Relaxed structures from a DFT study of one HCl molecule in hydrogenated amorphous carbon (a-C:H) with 36% H (modelled as C96H54)

They can include metastable forms, forms that only their symmetry keeps from distorting, and reference structures, such as a clean host or a free molecule. Many lattices were held, and may come from another functional. Learned potentials proposed many of the starting structures, and made any amorphous part.

A cell of the film with one added HCl (96 C, 1 Cl and 55 H atoms), relaxed in r2SCAN+rVV10:
152
Lattice="10.2548 -0.0977 -0.2893 -0.0942 10.4037 0.2877 -0.2813 0.2827 10.4784" pbc="T T T"
C 7.513 5.351 -0.026
C 7.955 1.737 0.385
C 5.557 1.971 0.393
C 8.157 3.063 0.377
H 2.389 8.937 0.44
C 4.839 5.102 0.495
H 1.81 6.586 0.508
C 6.403 10.154 0.554
H 4.338 9.37 0.659
H 10.154 0.432 0.818
C 3.112 1.205 0.816
H 0.861 4.401 0.908
C 4.557 1.001 1.106
H 4.49 5.951 1.083
C 5.041 9.965 1.247
H 7.387 7.699 1.339
H 8.13 9.332 1.33
C 7.74 5.133 1.45
C 0.527 3.638 1.606
C 4.86 4.015 1.58
C 8.262 0.94 1.657
C 2.51 2.024 1.68
C 8.192 3.722 1.72
H 4.982 7.292 1.694
C 7.421 10.065 1.672
C 9.751 0.512 1.839
C 5.735 2.775 1.767
H 9.511 8.801 1.824
C 1.155 2.479 1.851
H 1.339 8.712 2.024
C 9.645 3.751 2.298
C 3.76 3.928 2.343
H 2.988 4.696 2.383
C 7.088 7.406 2.351
C 4.759 1.745 2.457
C 7.422 5.935 2.479
C 5.552 7.689 2.54
C 7.065 2.963 2.591
C 5.35 9.228 2.598
C 9.84 9.439 2.649
H 3.02 7.618 2.672
C 0.385 1.649 2.843
C 3.463 2.526 2.797
H 9.772 4.737 2.752
H 1.657 10.145 2.913
C 7.683 1.606 2.991
C 1.082 9.21 2.963
C 6.764 9.668 2.961
C 9.975 2.656 3.332
C 7.572 8.453 3.442
H 3.43 9.903 3.405
H 1.055 1.119 3.519
C 6.702 0.509 3.634
C 5.122 0.831 3.62
C 2.831 7.75 3.739
C 4.47 9.82 3.702
C 7.154 5.306 3.832
C 5.162 6.936 3.787
C 9.018 8.838 3.826
H 1.283 4.184 3.889
C 8.758 2.084 3.999
C 6.92 3.741 3.96
H 9.527 7.871 3.953
C 1.724 8.439 4.063
C 5.824 5.867 4.25
C 3.105 2.26 4.257
H 7.157 8.036 4.358
H 9.126 1.228 4.546
C 0.838 3.439 4.555
C 4.052 7.491 4.611
C 8.365 5.5 4.735
C 5.645 3.657 4.778
H 8.836 6.471 4.847
C 4.28 1.471 4.884
C 8.082 3.145 4.873
C 2.019 2.575 5.011
C 4.623 8.966 4.973
C 8.961 4.357 5.092
C 5.137 4.886 5.056
C 9.184 9.5 5.251
C 6.816 10.236 5.258
C 5.319 2.408 5.468
C 1.323 8.576 5.5
C 5.995 9.202 5.547
C 0.155 4.254 5.708
H 0.937 7.562 5.719
C 3.626 0.454 5.797
H 0.664 5.22 5.816
C 3.68 6.648 5.828
C 4.093 5.362 5.918
C 0.157 9.398 6.066
C 8.042 10.205 6.138
C 3.858 9.423 6.191
H 9.586 1.422 6.302
C 6.259 1.988 6.318
C 7.668 2.492 6.293
C 1.922 2.027 6.437
C 8.552 1.191 6.536
C 2.516 8.722 6.517
C 2.554 0.689 6.55
H 0.882 1.977 6.738
H 0.272 3.734 6.661
H 3.725 4.72 6.72
H 6.092 1.104 6.917
C 6.163 8.667 6.931
C 2.859 7.28 6.952
H 6.185 7.566 6.976
H 2.388 2.747 7.135
H 1.935 6.707 7.1
H 8.755 7.577 7.14
C 7.517 9.314 7.366
C 7.989 3.416 7.459
C 4.812 9.265 7.483
C 0.503 9.559 7.475
H 8.549 1.034 7.615
H 9.038 3.672 7.553
C 1.986 9.775 7.552
H 5.048 10.285 7.799
C 8.611 8.375 7.889
H 4.568 6.68 8.095
H 7.287 10.018 8.175
C 3.651 7.23 8.294
H 6.133 3.587 8.434
C 7.199 3.816 8.462
C -0.284 9.1 8.465
C 4.01 8.663 8.632
H 8.246 7.888 8.802
C 2.697 9.49 8.892
H 6.363 1.533 9.123
H 3.659 4.563 9.123
H 5.623 5.554 9.103
Cl 0.408 2.334 9.225
H 3.009 10.455 9.307
C 2.932 6.582 9.448
H 8.847 4.586 9.517
H 4.609 8.669 9.549
H 9.598 2.283 9.709
C 7.788 4.357 9.747
C 0.279 9.106 9.857
C 3.36 5.219 9.954
C 1.799 8.789 9.953
H 4.82 2.91 10.123
C 5.757 5.899 10.132
H 7.79 6.5 10.077
H 5.631 6.987 10.084
C 2.045 7.316 10.131
C 6.416 1.445 10.21
H 6.316 9.665 10.276
H 0.098 10.096 10.303
H 2.332 1.083 10.424
H 2.528 4.735 10.469
H -0.259 8.382 10.487

A cell of the film with one added HCl (96 C, 1 Cl and 55 H atoms), relaxed in r2SCAN+rVV10:
152
Lattice="10.2548 -0.0977 -0.2893 -0.0942 10.4037 0.2877 -0.2813 0.2827 10.4784" pbc="T T T"
C 7.503 5.323 -0.039
C 7.932 1.707 0.381
C 5.537 1.951 0.383
C 8.112 3.027 0.376
C 4.842 5.106 0.52
H 2.403 9.071 0.451
H 1.919 6.712 0.623
C 6.385 10.134 0.551
H 4.326 9.338 0.666
H 10.122 0.412 0.796
C 3.092 1.209 0.782
H 0.815 4.373 0.846
C 4.533 0.983 1.088
H 4.536 5.95 1.136
C 5.024 9.945 1.245
H 7.374 7.686 1.336
H 8.115 9.31 1.324
C 7.725 5.114 1.44
C 0.49 3.608 1.546
C 8.246 0.918 1.646
C 4.842 3.995 1.58
C 2.488 2.014 1.656
C 8.166 3.699 1.709
H 4.967 7.289 1.699
C 7.406 10.044 1.667
C 9.736 0.488 1.824
C 1.128 2.457 1.799
C 5.714 2.754 1.758
H 9.501 8.775 1.827
H 1.332 8.674 2.036
C 9.626 3.726 2.261
C 3.739 3.908 2.339
C 7.077 7.391 2.348
C 4.735 1.726 2.445
H 2.971 4.679 2.388
C 7.409 5.918 2.468
C 5.542 7.678 2.544
C 7.047 2.946 2.585
C 5.338 9.216 2.6
C 9.832 9.418 2.647
H 9.769 4.715 2.707
H 3.023 7.606 2.691
C 0.373 1.63 2.808
C 3.437 2.503 2.786
H 1.651 10.119 2.907
C 7.67 1.59 2.978
C 1.075 9.186 2.969
C 6.755 9.653 2.958
C 9.966 2.636 3.3
C 7.563 8.438 3.442
H 3.421 9.889 3.414
H 1.056 1.11 3.48
C 6.695 0.5 3.625
C 5.112 0.821 3.613
C 4.464 9.81 3.705
H 1.283 4.146 3.845
C 7.145 5.291 3.822
C 5.159 6.926 3.794
C 2.831 7.738 3.757
C 9.011 8.82 3.827
C 8.751 2.069 3.976
C 6.91 3.726 3.955
H 9.519 7.851 3.953
C 1.72 8.424 4.077
C 5.82 5.856 4.25
C 3.093 2.247 4.253
H 7.148 8.021 4.358
H 9.122 1.208 4.512
C 0.827 3.416 4.52
C 4.058 7.488 4.626
C 8.358 5.486 4.72
C 5.645 3.65 4.787
H 8.829 6.457 4.834
C 4.277 1.468 4.879
C 8.085 3.13 4.86
C 2.005 2.563 5.005
C 4.625 8.963 4.977
C 8.959 4.343 5.068
C 5.143 4.88 5.07
C 9.183 9.479 5.253
C 6.819 10.237 5.25
C 5.325 2.399 5.47
C 1.324 8.564 5.514
C 5.999 9.204 5.549
C 0.156 4.248 5.657
H 0.665 5.213 5.746
H 0.945 7.549 5.743
C 3.621 0.456 5.788
C 4.115 5.367 5.947
C 3.704 6.654 5.853
C 0.156 9.385 6.072
C 8.051 10.203 6.129
H 9.607 1.422 6.218
C 3.859 9.429 6.19
C 6.275 1.97 6.308
C 7.689 2.465 6.288
C 2.551 0.695 6.543
C 8.589 1.179 6.506
C 1.942 2.047 6.453
C 2.522 8.726 6.525
H 0.287 3.75 6.618
H 0.922 2.041 6.829
H 3.754 4.732 6.759
H 6.107 1.091 6.91
C 6.167 8.688 6.94
C 2.879 7.292 6.972
H 6.196 7.588 7.003
H 2.483 2.758 7.106
H 1.964 6.707 7.1
H 8.736 7.621 7.215
C 7.51 9.355 7.375
C 8.028 3.331 7.493
C 4.816 9.292 7.478
C 0.506 9.571 7.479
C 1.989 9.788 7.55
H 8.638 1.028 7.588
H 9.097 3.427 7.68
H 5.049 10.315 7.78
C 8.598 8.44 7.936
H 4.58 6.713 8.133
H 7.26 10.088 8.151
H 6.132 3.696 8.313
C 3.666 7.272 8.319
C 7.211 3.81 8.439
Cl 0.058 5.753 8.478
C -0.282 9.148 8.485
C 4.024 8.708 8.636
H 8.235 7.98 8.863
C 2.716 9.54 8.889
H 6.344 1.516 9.118
H 5.595 5.539 9.111
H 1.056 6.394 9.089
H 3.602 4.626 9.156
H 3.04 10.515 9.27
C 2.975 6.663 9.509
H 4.629 8.725 9.547
H 8.818 4.513 9.569
C 7.754 4.313 9.754
C 0.299 9.176 9.873
C 3.347 5.282 10
H 7.794 6.456 10.047
C 1.829 8.881 9.98
H 4.804 2.893 10.111
C 5.751 5.887 10.135
H 5.631 6.977 10.088
C 6.396 1.425 10.206
C 2.114 7.426 10.214
H 6.299 9.645 10.274
H 0.112 10.168 10.312
H 2.312 1.134 10.364
H 2.498 4.833 10.522
H -0.234 8.461 10.516

A cell of the film with one added HCl (96 C, 1 Cl and 55 H atoms), relaxed in r2SCAN+rVV10:
152
Lattice="10.2548 -0.0977 -0.2893 -0.0942 10.4037 0.2877 -0.2813 0.2827 10.4784" pbc="T T T"
C 7.556 5.376 -0.033
H 2.822 4.618 0.128
C 7.983 1.769 0.389
C 5.618 2.017 0.428
C 8.192 3.086 0.375
H 2.406 9.098 0.42
C 4.895 5.165 0.535
H 1.845 6.744 0.581
C 6.429 10.19 0.55
H 4.36 9.413 0.654
H 10.165 0.472 0.796
C 3.147 1.273 0.789
H 0.883 4.439 0.875
C 4.589 1.05 1.097
H 4.622 6.014 1.155
C 5.066 10.005 1.242
H 7.401 7.722 1.33
H 8.154 9.361 1.327
C 7.766 5.157 1.446
C 0.543 3.666 1.559
C 4.909 4.054 1.597
C 8.288 0.97 1.657
C 2.542 2.075 1.666
C 8.218 3.747 1.715
H 4.994 7.336 1.7
C 7.446 10.096 1.67
C 9.778 0.544 1.824
C 1.179 2.514 1.811
C 5.781 2.804 1.793
H 9.551 8.832 1.809
H 1.395 8.789 2.016
C 9.671 3.784 2.268
C 3.803 3.968 2.349
C 7.106 7.431 2.343
H 3.032 4.737 2.386
C 4.785 1.78 2.459
C 7.445 5.959 2.475
C 5.574 7.719 2.543
C 7.104 2.99 2.605
C 5.375 9.26 2.594
C 9.871 9.47 2.638
H 9.812 4.772 2.714
H 3.07 7.662 2.663
C 0.413 1.686 2.812
C 3.497 2.57 2.793
C 7.72 1.63 2.998
C 1.115 9.246 2.97
C 6.79 9.696 2.956
H 1.687 10.184 2.97
C 10.008 2.695 3.304
C 7.595 8.478 3.429
H 3.455 9.927 3.396
H 1.091 1.162 3.486
C 6.732 0.533 3.636
C 5.145 0.854 3.616
C 2.862 7.767 3.729
C 4.494 9.844 3.696
H 1.322 4.237 3.843
C 7.185 5.331 3.833
C 5.191 6.959 3.791
C 9.041 8.856 3.805
H 9.549 7.887 3.916
C 8.805 2.115 3.997
C 6.958 3.764 3.969
C 1.745 8.439 4.052
C 3.135 2.296 4.245
C 5.855 5.89 4.254
H 7.186 8.061 4.348
H 9.181 1.262 4.549
C 0.874 3.491 4.503
C 4.078 7.509 4.613
C 8.4 5.529 4.727
C 5.679 3.678 4.782
H 8.873 6.5 4.831
C 4.293 1.483 4.872
C 8.13 3.171 4.878
C 2.021 2.597 4.961
C 4.644 8.987 4.966
C 9.001 4.389 5.086
C 5.169 4.907 5.061
C 9.201 9.484 5.243
C 6.842 10.251 5.258
C 5.355 2.417 5.458
C 1.34 8.537 5.488
C 6.013 9.221 5.543
C 0.199 4.293 5.675
H 0.983 7.512 5.697
C 3.607 0.456 5.755
H 0.709 5.257 5.788
C 3.717 6.669 5.84
C 4.128 5.385 5.927
H 0.664 1.456 5.968
C 0.163 9.335 6.06
C 8.068 10.201 6.141
C 1.661 1.834 6.21
C 3.873 9.435 6.185
C 6.317 1.994 6.299
C 7.724 2.5 6.295
C 2.483 0.647 6.445
H 9.609 1.422 6.418
C 2.533 8.709 6.509
C 8.566 1.18 6.56
H 0.328 3.76 6.617
H 3.751 4.752 6.73
H 6.151 1.115 6.908
C 6.172 8.68 6.926
C 2.891 7.288 6.972
H 6.175 7.579 6.97
H 1.538 2.461 7.098
H 1.977 6.698 7.121
H 4.592 2.605 7.152
H 8.757 7.561 7.194
C 7.528 9.312 7.368
C 8.082 3.377 7.49
C 4.826 9.301 7.469
C 0.508 9.516 7.46
C 1.981 9.762 7.513
H 8.489 1.029 7.64
H 9.157 3.495 7.642
H 5.069 10.324 7.769
C 8.614 8.381 7.917
Cl 3.787 2.623 8.222
H 4.582 6.722 8.157
H 7.289 10.02 8.169
C 3.668 7.285 8.328
H 6.211 3.738 8.373
C 7.29 3.863 8.452
C -0.28 9.115 8.47
C 4.024 8.726 8.628
H 8.247 7.926 8.845
C 2.707 9.558 8.859
H 6.37 1.592 9.135
H 5.635 5.519 9.116
H 3.606 4.685 9.223
H 3.018 10.541 9.221
H 8.919 4.613 9.546
C 2.952 6.697 9.52
H 4.619 8.756 9.546
C 7.855 4.386 9.749
C 0.293 9.226 9.854
H 5.67 6.995 10.028
C 1.813 8.909 9.954
C 3.367 5.349 10.051
C 5.796 5.91 10.124
H 7.83 6.531 10.082
C 6.449 1.484 10.22
H 4.926 2.991 10.179
C 2.067 7.45 10.183
H 0.12 10.25 10.224
H 6.34 9.703 10.271
H 2.365 1.176 10.382
H -0.24 8.559 10.546

A cell of the film with one added HCl (96 C, 1 Cl and 55 H atoms), relaxed in r2SCAN+rVV10:
152
Lattice="10.2548 -0.0977 -0.2893 -0.0942 10.4037 0.2877 -0.2813 0.2827 10.4784" pbc="T T T"
H 2.731 4.559 0.077
C 7.926 1.672 0.398
C 5.53 1.928 0.388
C 8.139 2.987 0.393
C 4.814 5.078 0.504
H 1.728 6.659 0.507
H 2.402 8.999 0.467
C 6.371 10.104 0.568
H 4.308 9.32 0.683
H 10.106 0.379 0.812
C 3.084 1.187 0.791
H 0.82 4.348 0.852
C 4.524 0.965 1.097
H 4.554 5.945 1.108
H 7.336 7.673 1.335
H 8.101 9.28 1.34
C 5.009 9.926 1.26
C 7.7 5.078 1.416
C 0.483 3.581 1.543
C 4.819 3.977 1.572
C 8.232 0.887 1.66
C 2.478 1.991 1.664
C 8.161 3.672 1.716
H 4.925 7.274 1.719
C 7.392 10.012 1.682
C 9.722 0.462 1.839
C 1.118 2.43 1.801
C 5.7 2.739 1.759
H 9.481 8.752 1.845
H 1.304 8.627 2.056
C 9.622 3.709 2.26
C 3.721 3.891 2.337
C 7.043 7.366 2.344
H 2.948 4.658 2.377
C 7.367 5.886 2.437
C 4.723 1.712 2.451
C 7.034 2.921 2.587
C 5.514 7.663 2.555
C 5.318 9.2 2.616
H 9.773 4.7 2.695
H 3.004 7.586 2.714
C 9.814 9.393 2.665
C 0.364 1.609 2.814
C 3.426 2.489 2.791
H 1.633 10.087 2.897
C 7.657 1.567 2.979
C 1.056 9.157 2.981
C 6.737 9.627 2.972
C 9.96 2.62 3.301
H 3.404 9.881 3.429
H 1.049 1.09 3.487
C 7.54 8.407 3.456
C 6.685 0.483 3.628
C 5.101 0.81 3.62
C 4.447 9.801 3.72
H 1.281 4.128 3.831
C 7.125 5.262 3.794
C 5.141 6.916 3.808
C 2.817 7.729 3.78
C 8.99 8.79 3.842
C 8.743 2.047 3.97
C 6.896 3.701 3.956
H 9.506 7.827 3.963
C 1.704 8.412 4.097
C 5.803 5.837 4.245
C 3.088 2.246 4.26
H 7.123 7.992 4.373
H 9.113 1.178 4.493
C 0.828 3.409 4.52
C 8.384 5.449 4.619
C 4.047 7.483 4.648
H 8.872 6.412 4.693
C 5.642 3.631 4.804
C 4.265 1.462 4.888
C 8.084 3.106 4.862
C 2.001 2.566 5.013
C 8.962 4.32 5.026
C 4.607 8.967 5.003
C 5.118 4.865 5.066
C 9.157 9.442 5.27
C 6.809 10.236 5.254
C 5.326 2.377 5.487
C 1.304 8.554 5.532
C 0.153 4.26 5.641
C 5.968 9.233 5.584
H 0.644 5.24 5.698
C 3.581 0.456 5.783
H 0.931 7.537 5.759
C 4.082 5.353 5.943
C 3.685 6.646 5.868
H 9.624 1.394 6.142
C 0.133 9.368 6.091
C 8.041 10.189 6.129
C 3.822 9.437 6.204
C 6.286 1.93 6.309
C 7.707 2.414 6.29
C 2.52 0.699 6.547
C 8.621 1.144 6.474
C 1.933 2.06 6.463
H 6.605 5.101 6.529
C 2.496 8.724 6.541
H 0.29 3.793 6.618
H 3.718 4.711 6.747
H 0.915 2.077 6.845
H 6.109 1.056 6.911
C 2.861 7.289 6.99
C 6.098 8.796 6.998
H 2.494 2.76 7.11
Cl 7.243 6.041 7.15
H 1.943 6.705 7.142
H 6.048 7.722 7.095
H 8.777 7.72 7.274
C 7.476 9.407 7.41
C 8.067 3.214 7.522
C 4.756 9.37 7.518
C 0.484 9.589 7.492
H 8.726 0.999 7.551
C 1.963 9.792 7.562
H 9.133 3.406 7.654
H 4.907 10.405 7.833
C 8.585 8.52 7.998
H 4.566 6.728 8.163
C 9.949 9.142 8.234
H 7.259 10.174 8.163
C 3.643 7.278 8.337
H 6.182 3.471 8.401
C 7.258 3.625 8.495
C 3.985 8.723 8.659
H 8.235 8.058 8.93
C 2.675 9.54 8.91
H 6.34 1.468 9.133
H 5.553 5.341 9.096
H 3.523 4.593 9.174
H 2.991 10.515 9.298
H 8.85 4.487 9.537
C 2.9 6.649 9.495
H 4.592 8.734 9.57
C 7.793 4.244 9.754
H 5.601 6.854 9.938
C 0.291 9.291 9.9
C 3.289 5.274 10.006
H 7.749 6.401 10.013
C 1.782 8.871 9.98
H 4.799 2.865 10.111
C 5.719 5.774 10.084
C 1.991 7.389 10.147
C 6.39 1.391 10.22
H 6.28 9.615 10.29
H 0.207 10.318 10.287
H 2.304 1.105 10.377
C 7.2 5.538 10.409
H -0.289 8.659 10.587

A cell of the film with one added HCl (96 C, 1 Cl and 55 H atoms), relaxed in r2SCAN+rVV10:
152
Lattice="10.7473 0.3536 -0.4012 0.3643 10.5451 0.0131 -0.4098 0.0125 10.3852" pbc="T T T"
C 9.971 5.804 -0.058
H 1.185 2.84 -0.001
C 3.368 7.907 0.174
C 0.417 7.991 0.202
C 9.77 10.34 0.173
H 3.513 2.2 0.304
H 5.823 2.437 0.32
C 6.387 5.491 0.264
C 7.704 5.809 0.254
C 8.067 8.327 0.375
H 1.204 4.959 0.469
H 10.528 1.609 0.569
H 3.819 3.904 0.632
H 2.614 6.011 0.745
C 10.289 8.075 0.756
C 6.654 8.749 0.782
C 5.447 6.581 0.888
C 9.707 1.036 1.019
H 8.825 1.691 0.982
C 8.262 6.938 1.043
C 9.251 9.119 0.993
C 9.777 6.725 1.131
H 3.237 8.239 1.21
H 6.681 9.725 1.283
H 4.634 6.086 1.429
C 6.187 7.622 1.783
H 4.199 1.353 2.195
C 7.509 7.114 2.303
C 8.881 9.34 2.433
C 9.997 0.806 2.522
C 10.305 6.292 2.479
H 1.634 1.861 2.568
H 3.539 3.719 2.718
H 0.364 5.21 2.817
H 4.875 9.089 2.782
H 7.416 6.197 2.896
H 9.815 1.776 3.002
C 5.525 8.24 3.029
H 5.834 2.838 3.141
C 9.335 10.391 3.138
C 1.762 0.964 3.185
H 10.59 3.864 3.225
C 8.031 8.249 3.166
C 0.708 0.137 3.327
C 4.373 1.253 3.274
H 5.096 0.44 3.402
H 4.449 5.824 3.373
H 8.042 3.796 3.478
H 7.777 2.014 3.562
H 4.909 7.537 3.598
C 3.952 3.687 3.735
C 9.998 6.715 3.738
C 4.996 2.557 3.792
C 6.732 8.673 3.842
C 3.046 0.917 4.01
C 4.659 4.974 4.009
H 1.206 9.792 3.961
H 1.864 3.36 4.116
C 10.079 3.934 4.176
C 9.055 7.772 4.162
C 8.734 3.918 4.302
C 7.684 1.379 4.427
C 8.646 10.731 4.417
H 3.48 10.453 4.457
C 2.782 3.344 4.716
C 10.691 6.159 4.909
C 5.571 5.037 4.98
C 6.817 9.209 5.053
C 2.933 1.905 5.231
H 6.149 5.944 5.161
C 5.454 2.472 5.258
H 2.26 5.302 5.276
C 9.198 8.512 5.289
H 0.805 1.518 5.363
C 10.65 4.64 5.385
C 6.75 1.658 5.53
C 8.205 9.656 5.49
C 8.351 4.201 5.675
H 5.956 9.387 5.693
H 6.37 0.684 5.778
C 2.479 4.377 5.819
H 0.448 8.843 5.795
C 5.741 3.875 5.904
C 1.678 1.526 6.023
C 10.557 8.489 5.959
C 4.27 1.836 6.067
C 0.303 6.712 6.234
H 4.459 0.769 6.254
C 9.47 4.572 6.346
H 10.1 10.8 6.319
H 1.783 0.516 6.444
C 7.172 3.784 6.52
C 1.21 3.968 6.576
H 3.675 5.849 6.725
Cl 3.389 8.711 6.675
C 7.378 2.262 6.888
C 3.461 4.81 6.958
C 8.212 10.09 7.033
C 1.501 2.515 7.129
H 5.284 6.647 7.14
C 4.763 4.031 7.158
C 8.869 1.83 7.328
H 7.393 5.74 7.255
C 9.542 10.862 7.262
C 4.24 2.579 7.438
C 0.773 6.289 7.482
H 8.298 9.111 7.519
H 3.289 7.808 7.641
C 9.834 2.718 7.662
C 7.161 4.753 7.68
C 9.624 4.247 7.819
C 1.165 4.918 7.797
C 7.069 10.752 7.817
C 6.475 1.538 7.925
C -0.007 8.423 7.867
C 2.81 2.461 7.981
C 5.702 4.804 8.213
C 5.359 6.301 8.177
C 10.376 9.888 8.164
C 0.538 2.109 8.297
C 2.607 4.831 8.309
H 2.771 1.439 8.394
C 0.561 7.228 8.431
H 6.432 10.072 8.364
H 0.744 1.062 8.556
C 5.144 2.003 8.571
C 8.309 4.425 8.643
H 6.222 6.838 8.578
H 4.697 1.057 8.909
C 0.216 4.398 8.9
H 8.124 3.415 9.031
C 4.177 6.652 9
C 2.524 3.438 9.08
C 3.001 6.012 9.123
H 5.783 8.689 9.055
C 0.996 3.146 9.35
C 5.735 4.287 9.675
H 7.802 8.291 9.673
C 10.575 9.82 9.692
H 6.71 3.834 9.783
C 8.408 5.31 9.847
C 4.947 2.977 9.857
C 0.714 6.882 9.857
H 2.64 8.736 9.895
H 8.566 10.647 9.862
C 5.261 8.752 10.011
H 4.647 9.66 9.975
C 0.12 5.392 10.094
C 3.464 3.149 10.234
C 2.189 6.665 10.235
C 4.378 7.536 10.186
H 0.71 10.08 10.351

A cell of the film with one added HCl (96 C, 1 Cl and 55 H atoms), relaxed in r2SCAN+rVV10:
152
Lattice="10.7473 0.3536 -0.4012 0.3643 10.5451 0.0131 -0.4098 0.0125 10.3852" pbc="T T T"
C 9.975 5.807 -0.061
H 1.188 2.845 0.01
C 3.371 7.929 0.138
C 7.704 5.821 0.244
C 0.42 7.993 0.198
C 9.779 10.347 0.166
H 3.521 2.213 0.32
H 5.831 2.456 0.326
C 6.387 5.506 0.254
C 8.074 8.339 0.367
H 1.214 4.969 0.47
H 10.546 1.612 0.56
H 3.823 3.922 0.632
H 2.618 6.051 0.762
C 10.294 8.082 0.755
C 6.658 8.761 0.769
H 8.836 1.716 0.931
C 5.447 6.597 0.878
C 9.711 1.053 1.002
C 8.264 6.949 1.032
C 9.258 9.13 0.987
C 9.778 6.73 1.127
H 3.231 8.295 1.16
H 6.681 9.74 1.267
H 4.632 6.107 1.42
C 6.192 7.635 1.771
H 4.205 1.317 2.209
C 7.514 7.125 2.291
H 1.717 1.811 2.443
C 8.884 9.353 2.426
C 9.966 0.85 2.514
C 10.293 6.281 2.477
H 3.535 3.697 2.723
H 0.308 5.154 2.817
H 4.855 9.061 2.805
H 7.417 6.206 2.883
H 9.741 1.819 2.977
C 5.539 8.233 3.027
H 5.83 2.813 3.145
C 9.325 10.411 3.128
C 1.762 0.986 3.164
H 10.596 3.831 3.237
C 8.04 8.258 3.156
C 4.368 1.229 3.291
H 4.483 5.787 3.339
C 0.666 0.232 3.373
H 5.086 0.414 3.435
H 1.126 7.154 3.427
H 8.038 3.791 3.483
H 7.756 2.02 3.567
H 4.965 7.496 3.594
Cl 2.352 7.58 3.646
C 3.952 3.669 3.738
C 9.985 6.701 3.746
C 4.993 2.537 3.8
C 6.741 8.679 3.834
C 3.032 0.914 4.016
C 4.675 4.95 3.995
H 1.864 3.342 4.12
H 1.129 9.971 4.113
C 10.078 3.917 4.182
C 9.058 7.779 4.156
C 8.732 3.909 4.306
C 7.676 1.384 4.432
C 8.644 10.739 4.414
H 3.44 10.445 4.458
C 2.78 3.333 4.724
C 10.667 6.138 4.921
C 5.582 5.018 4.97
C 6.824 9.21 5.046
H 6.176 5.918 5.136
C 2.933 1.895 5.242
C 5.452 2.462 5.266
H 2.253 5.288 5.275
C 9.203 8.521 5.282
H 0.812 1.472 5.394
C 10.647 4.621 5.393
C 6.748 1.653 5.539
C 8.209 9.662 5.487
C 8.349 4.192 5.68
H 5.96 9.39 5.684
H 6.372 0.678 5.788
C 2.476 4.367 5.823
H 0.46 8.812 5.791
C 5.739 3.867 5.907
C 1.69 1.507 6.046
C 10.553 8.476 5.961
C 4.269 1.828 6.076
C 0.28 6.694 6.242
H 4.458 0.76 6.265
H 10.103 10.8 6.317
C 9.47 4.555 6.352
H 1.822 0.499 6.477
C 7.17 3.779 6.524
C 1.21 3.956 6.582
H 3.659 5.851 6.732
C 7.379 2.26 6.894
C 3.456 4.807 6.959
C 8.216 10.089 7.033
C 1.505 2.504 7.144
H 5.267 6.645 7.12
C 4.761 4.03 7.158
H 7.395 5.738 7.249
C 8.872 1.827 7.333
C 9.547 10.86 7.262
C 4.241 2.577 7.446
C 0.773 6.28 7.483
H 8.302 9.109 7.515
C 9.836 2.714 7.673
C 7.16 4.753 7.678
C 9.625 4.242 7.826
C 1.167 4.911 7.801
C 7.076 10.751 7.824
C 6.478 1.538 7.931
C -0.006 8.418 7.866
C 2.813 2.459 7.994
C 5.701 4.811 8.206
C 5.35 6.308 8.16
C 10.382 9.886 8.161
C 0.54 2.105 8.312
C 2.609 4.831 8.314
H 2.777 1.438 8.415
C 0.565 7.224 8.429
H 6.45 10.071 8.383
H 0.744 1.06 8.578
C 5.149 2.007 8.581
C 8.308 4.426 8.644
H 6.217 6.848 8.551
H 4.704 1.063 8.926
C 0.218 4.397 8.905
H 8.12 3.418 9.037
C 4.175 6.653 8.99
H 5.8 8.683 9.042
C 2.526 3.44 9.087
C 3.007 6.014 9.124
C 0.999 3.147 9.36
C 5.734 4.301 9.67
H 7.812 8.304 9.666
C 10.583 9.822 9.689
H 6.709 3.848 9.779
C 8.41 5.316 9.843
H 2.654 8.73 9.822
C 4.951 2.989 9.862
C 0.72 6.886 9.855
H 4.66 9.666 9.948
H 8.576 10.648 9.852
C 5.27 8.756 9.992
C 0.126 5.395 10.095
C 3.468 3.159 10.241
C 2.197 6.677 10.232
C 4.381 7.545 10.167
H 0.721 10.077 10.345
